Relaxed surfaces of YRhAsO (P4/nmm)

Miller indices refer to the conventional cell with roughly a = 4.0 Å, c = 8.0 Å. A slab's termination, or an adsorbate's site, needn't be the most stable one. Unless it was free, the lattice is the bulk crystal's, which may come from another functional.

A (001) slab (2 As, 2 O, 2 Rh and 2 Y atoms), relaxed in RPBE with the first 2 atoms held:
8
Lattice="4.0571 0 0 0 4.0571 0 0 0 21.8853" pbc="T T F"
As 1.014 1.014 10.446
Y 3.043 3.043 12.112
As 3.043 3.043 7.681
Rh 3.043 1.014 9.077
Rh 1.014 3.043 9.077
O 3.043 1.014 13.298
O 1.014 3.043 13.298
Y 1.014 1.014 14.151

A (001) slab (2 As, 2 O, 2 Rh and 2 Y atoms), relaxed in RPBE with the first 4 atoms held:
8
Lattice="4.0571 0 0 0 4.0571 0 0 0 21.8853" pbc="T T F"
As 3.043 3.043 6.431
Rh 3.043 1.014 7.827
Rh 1.014 3.043 7.827
As 1.014 1.014 9.196
Y 3.043 3.043 10.659
O 3.043 1.014 11.89
O 1.014 3.043 11.89
Y 1.014 1.014 12.706

A (001) slab (2 As, 2 O, 2 Rh and 2 Y atoms), relaxed in RPBE with the first 4 atoms held:
8
Lattice="4.0571 0 0 0 4.0571 0 0 0 21.8853" pbc="T T F"
Y 1.014 1.014 6.484
O 3.043 1.014 7.338
O 1.014 3.043 7.338
Y 3.043 3.043 8.523
As 1.014 1.014 10.01
Rh 3.043 1.014 11.397
Rh 1.014 3.043 11.397
As 3.043 3.043 12.794

A (001) slab with H added as an adsorbate (4 As, 1 H, 4 O, 4 Rh and 4 Y atoms), relaxed in RPBE with the first 8 atoms held:
17
Lattice="4.0571 4.0571 0 -4.0571 4.0571 0 0 0 21.8853" pbc="T T F"
As -1.014 3.043 6.431
As 3.043 3.043 6.431
Rh -1.014 1.014 7.827
Rh -3.043 3.043 7.827
Rh 1.014 3.043 7.827
Rh -1.014 5.071 7.827
As 1.014 1.014 9.196
As 1.014 5.071 9.196
Y -1.014 2.923 10.647
Y 3.043 3.163 10.647
O -1.014 5.071 11.598
O -3.043 3.043 11.934
O 1.015 3.043 11.934
O -1.014 1.014 12.078
Y -2.885 5.071 12.691
Y 0.857 5.071 12.691
H -1.015 5.071 14.216

A (001) slab with H added as an adsorbate (4 As, 1 H, 4 O, 4 Rh and 4 Y atoms), relaxed in RPBE with the first 8 atoms held:
17
Lattice="4.0571 4.0571 0 -4.0571 4.0571 0 0 0 21.8853" pbc="T T F"
As -1.014 3.043 6.431
As 3.043 3.043 6.431
Rh -1.014 1.014 7.827
Rh -3.043 3.043 7.827
Rh 1.014 3.043 7.827
Rh -1.014 5.071 7.827
As 1.014 1.014 9.196
As 1.014 5.071 9.196
Y -1.032 3.026 10.622
Y 3.066 3.066 10.627
O 1.013 3.055 11.834
O -1.003 5.07 11.834
O 3.035 5.074 11.93
O 1.017 7.092 11.93
Y 1 5.057 12.635
Y 1.05 1.05 12.696
H 1.428 1.428 14.731
